Relaxed structures from a DFT study of MoO2(HCl)NCl adsorbed on Mo/N-terminated β-Mo2N(001)

They can include metastable forms and reference structures, such as a clean host or a free molecule. Learned potentials proposed many of the starting structures, and made any amorphous part.

A slab (Cl2HMo73N37O2), relaxed in rev-vdW-DF2 with the first 72 atoms held:
115
Lattice="12.0037 0 0 -3.0009 9.0027 0 0 0 27.5" pbc="T T F"
Mo 1.511 1.5 6
Mo 7.512 1.5 6
Mo -1.49 4.501 6
Mo 4.511 4.501 6
Mo 1.51 7.502 6
Mo 7.512 7.502 6
N 0.01 0 6.094
N 6.012 0 6.094
N 3.011 3.001 6.094
N 9.013 3.001 6.094
N 0.01 6.002 6.094
N 6.012 6.002 6.094
Mo 4.511 1.5 6.189
Mo 10.513 1.5 6.189
Mo 1.511 4.501 6.189
Mo 7.512 4.501 6.189
Mo -1.49 7.502 6.189
Mo 4.511 7.502 6.189
Mo 3.011 0 7.997
Mo 9.013 0 7.997
Mo 0.01 3.001 7.997
Mo 6.012 3.001 7.997
Mo 3.011 6.002 7.997
Mo 9.013 6.002 7.997
N 1.511 1.5 8.091
N 7.512 1.5 8.091
N -1.49 4.501 8.091
N 4.511 4.501 8.091
N 1.51 7.502 8.091
N 7.512 7.502 8.091
Mo 0.01 0 8.185
Mo 6.012 0 8.185
Mo 3.011 3.001 8.185
Mo 9.013 3.001 8.185
Mo 0.01 6.002 8.185
Mo 6.012 6.002 8.185
Mo 4.511 1.5 9.993
Mo 10.513 1.5 9.993
Mo 1.511 4.501 9.993
Mo 7.512 4.501 9.993
Mo -1.49 7.502 9.993
Mo 4.511 7.502 9.993
N 3.011 0 10.088
N 9.013 0 10.088
N 0.01 3.001 10.088
N 6.012 3.001 10.088
N 3.011 6.002 10.088
N 9.013 6.002 10.088
Mo 1.511 1.5 10.182
Mo 7.512 1.5 10.182
Mo -1.49 4.501 10.182
Mo 4.511 4.501 10.182
Mo 1.51 7.502 10.182
Mo 7.512 7.502 10.182
Mo 0.01 0 11.99
Mo 6.012 0 11.99
Mo 3.011 3.001 11.99
Mo 9.013 3.001 11.99
Mo 0.01 6.002 11.99
Mo 6.012 6.002 11.99
N 4.511 1.5 12.084
N 10.513 1.5 12.084
N 1.511 4.501 12.084
N 7.512 4.501 12.084
N -1.49 7.502 12.084
N 4.511 7.502 12.084
Mo 3.011 0 12.178
Mo 9.013 0 12.178
Mo 0.01 3.001 12.178
Mo 6.012 3.001 12.178
Mo 3.011 6.002 12.178
Mo 9.013 6.002 12.178
Mo 1.52 1.495 14.044
N 3.04 2.993 14.038
N 8.994 3.018 14.049
N 0.024 5.988 14.038
N 5.998 5.998 14.041
Mo 7.502 7.502 14.047
N 0.004 0.004 14.072
N 6.012 0.001 14.05
Mo -1.471 4.511 14.13
Mo 1.492 7.492 14.106
Mo 7.503 1.505 14.163
Mo 4.524 4.492 14.167
Mo -1.509 7.512 14.243
Mo 4.541 1.516 14.253
Mo 10.54 1.493 14.253
Mo 1.517 4.481 14.254
Mo 7.481 4.474 14.254
Mo 4.505 7.504 14.259
Mo 0.035 3.005 15.932
Mo 6.009 8.997 15.944
Mo 6.045 0.01 16.044
Mo 3.022 3.038 16.031
Mo 6.032 3 15.968
Mo 9.027 2.956 16.034
Mo 3.017 6.014 15.961
Mo 5.953 5.988 16.038
Mo 9.033 6.053 16.039
Mo -0.021 8.983 16.038
N 1.523 1.536 16.145
Mo -0.082 6.047 16.135
N 10.521 4.429 16.248
N 1.557 7.483 16.192
N 7.446 7.503 16.162
N 7.515 1.504 16.354
N 4.517 4.484 16.354
Mo -2.972 8.995 16.396
O 9.094 6.04 18.035
O 0.039 6.105 18.194
Mo -1.627 7.338 18.162
N -2.843 8.909 18.156
Cl 3.217 0.209 18.438
H 0.136 5.441 18.899
Cl -1.536 7.113 20.515

A slab (Cl2HMo73N37O2), relaxed in rev-vdW-DF2 with the first 72 atoms held:
115
Lattice="12.0037 0 0 -3.0009 9.0027 0 0 0 27.5" pbc="T T F"
Mo 1.511 1.5 6
Mo 7.512 1.5 6
Mo -1.49 4.501 6
Mo 4.511 4.501 6
Mo 1.51 7.502 6
Mo 7.512 7.502 6
N 0.01 0 6.094
N 6.012 0 6.094
N 3.011 3.001 6.094
N 9.013 3.001 6.094
N 0.01 6.002 6.094
N 6.012 6.002 6.094
Mo 4.511 1.5 6.189
Mo 10.513 1.5 6.189
Mo 1.511 4.501 6.189
Mo 7.512 4.501 6.189
Mo -1.49 7.502 6.189
Mo 4.511 7.502 6.189
Mo 3.011 0 7.997
Mo 9.013 0 7.997
Mo 0.01 3.001 7.997
Mo 6.012 3.001 7.997
Mo 3.011 6.002 7.997
Mo 9.013 6.002 7.997
N 1.511 1.5 8.091
N 7.512 1.5 8.091
N -1.49 4.501 8.091
N 4.511 4.501 8.091
N 1.51 7.502 8.091
N 7.512 7.502 8.091
Mo 0.01 0 8.185
Mo 6.012 0 8.185
Mo 3.011 3.001 8.185
Mo 9.013 3.001 8.185
Mo 0.01 6.002 8.185
Mo 6.012 6.002 8.185
Mo 4.511 1.5 9.993
Mo 10.513 1.5 9.993
Mo 1.511 4.501 9.993
Mo 7.512 4.501 9.993
Mo -1.49 7.502 9.993
Mo 4.511 7.502 9.993
N 3.011 0 10.088
N 9.013 0 10.088
N 0.01 3.001 10.088
N 6.012 3.001 10.088
N 3.011 6.002 10.088
N 9.013 6.002 10.088
Mo 1.511 1.5 10.182
Mo 7.512 1.5 10.182
Mo -1.49 4.501 10.182
Mo 4.511 4.501 10.182
Mo 1.51 7.502 10.182
Mo 7.512 7.502 10.182
Mo 0.01 0 11.99
Mo 6.012 0 11.99
Mo 3.011 3.001 11.99
Mo 9.013 3.001 11.99
Mo 0.01 6.002 11.99
Mo 6.012 6.002 11.99
N 4.511 1.5 12.084
N 10.513 1.5 12.084
N 1.511 4.501 12.084
N 7.512 4.501 12.084
N -1.49 7.502 12.084
N 4.511 7.502 12.084
Mo 3.011 0 12.178
Mo 9.013 0 12.178
Mo 0.01 3.001 12.178
Mo 6.012 3.001 12.178
Mo 3.011 6.002 12.178
Mo 9.013 6.002 12.178
N 0.002 0.009 14.03
N 6.013 0.001 14.048
N 3.027 2.991 14.048
N 8.994 3.014 14.045
N 0.011 5.996 14.021
N 6.014 6.002 14.048
Mo 1.504 1.476 14.111
Mo -1.449 4.49 14.083
Mo 1.491 7.503 14.091
Mo 7.497 7.549 14.083
Mo 7.493 1.508 14.163
Mo 7.444 4.447 14.237
Mo 4.526 4.486 14.161
Mo -1.441 7.537 14.238
Mo 4.539 1.52 14.26
Mo 10.512 1.526 14.258
Mo 1.487 4.463 14.266
Mo 4.528 7.519 14.264
Mo 6.063 0.019 16.044
Mo 8.993 0.012 15.972
Mo 0.017 2.988 15.964
Mo 6.018 3.014 15.983
Mo 9.004 2.989 16.034
Mo 3.011 3.053 16.037
Mo 3.022 6.012 15.953
Mo 5.959 6.001 16.042
Mo -2.941 8.932 16.115
Mo -0.022 8.972 16.135
N 1.51 1.549 16.217
N 10.515 4.436 16.235
Mo -0.091 6.04 16.151
N 1.581 7.485 16.192
N 7.433 7.527 16.205
N 7.504 1.531 16.366
N 4.515 4.494 16.364
Mo 9.03 6.054 16.448
O -0.023 6.116 18.127
Mo -1.284 7.476 18.077
O -0.078 8.968 18.11
N 9.123 6.157 18.191
Cl 11.861 0.193 18.536
H -0.021 8.755 20.124
Cl -0.704 7.862 20.801
